Relaxed surfaces of La4Ni3Au (Pmm2)

Miller indices refer to the conventional cell with roughly a = 4.0 Å, b = 4.6 Å, c = 10.7 Å. A slab's termination, or an adsorbate's site, needn't be the most stable one. Unless it was free, the lattice is the bulk crystal's, which may come from another functional.

A (001) slab with CO added as an adsorbate (Au2CLa8Ni6O), relaxed in RPBE with the first 8 atoms held:
18
Lattice="3.9985 4.658 0 -3.9985 4.658 0 0 0 23.8832" pbc="T T F"
La 0 0 6.683
La 0 4.658 6.683
Au -1.999 2.329 7.249
Au 1.999 2.329 7.249
Ni -1.999 4.658 8.963
Ni 1.999 4.658 8.963
La 0 2.329 9.703
La 0 6.987 9.703
La -1.985 4.637 12.046
La 1.986 4.638 12.05
Ni 0.005 2.286 12.846
Ni 0.002 6.912 12.86
Ni 0.002 9.283 13.933
Ni 0.005 4.494 14.182
La -1.94 6.99 14.997
La 1.956 6.991 14.997
C 0.005 5.081 15.827
O 0.016 6.068 16.629

A (001) slab with CO added as an adsorbate (Au2CLa8Ni6O), relaxed in RPBE with the first 8 atoms held:
18
Lattice="3.9985 4.658 0 -3.9985 4.658 0 0 0 23.8832" pbc="T T F"
La 0 0 6.683
La 0 4.658 6.683
Au -1.999 2.329 7.249
Au 1.999 2.329 7.249
Ni -1.999 4.658 8.963
Ni 1.999 4.658 8.963
La 0 2.329 9.703
La 0 6.987 9.703
La -2.029 4.658 12.034
La 2.034 4.658 12.035
Ni 0.002 2.244 12.885
Ni 0.002 7.072 12.885
Ni 0.006 4.658 13.926
Ni -3.994 4.658 14.427
La -1.992 2.33 14.9
La -1.992 6.986 14.9
C -3.992 4.658 16.174
O -3.988 4.658 17.375

A (001) slab with N added as an adsorbate (Au2La8NNi6), relaxed in RPBE with the first 8 atoms held:
17
Lattice="3.9985 4.658 0 -3.9985 4.658 0 0 0 23.8832" pbc="T T F"
La 0 0 6.683
La 0 4.658 6.683
Au -1.999 2.329 7.249
Au 1.999 2.329 7.249
Ni -1.999 4.658 8.963
Ni 1.999 4.658 8.963
La 0 2.329 9.703
La 0 6.987 9.703
La -1.999 4.658 12.07
La 1.999 4.658 12.092
Ni 0 2.329 12.756
Ni 0 6.987 12.756
Ni -3.916 4.658 14.099
Ni -0.083 4.658 14.099
N -1.999 4.659 14.682
La -1.999 2.372 14.989
La -1.999 6.944 14.99

A (001) slab with N added as an adsorbate (Au2La8NNi6), relaxed in RPBE with the first 8 atoms held:
17
Lattice="3.9985 4.658 0 -3.9985 4.658 0 0 0 23.8832" pbc="T T F"
La 0 0 6.683
La 0 4.658 6.683
Au -1.999 2.329 7.249
Au 1.999 2.329 7.249
Ni -1.999 4.658 8.963
Ni 1.999 4.658 8.963
La 0 2.329 9.703
La 0 6.987 9.703
La -2.015 4.678 12.037
La 2.015 4.678 12.037
Ni 0 6.917 12.635
Ni 0 2.304 12.785
Ni 0 4.571 13.955
Ni 0 0.138 14.089
La -1.899 6.958 15.052
La 1.899 6.958 15.052
N 0 8.13 15.341
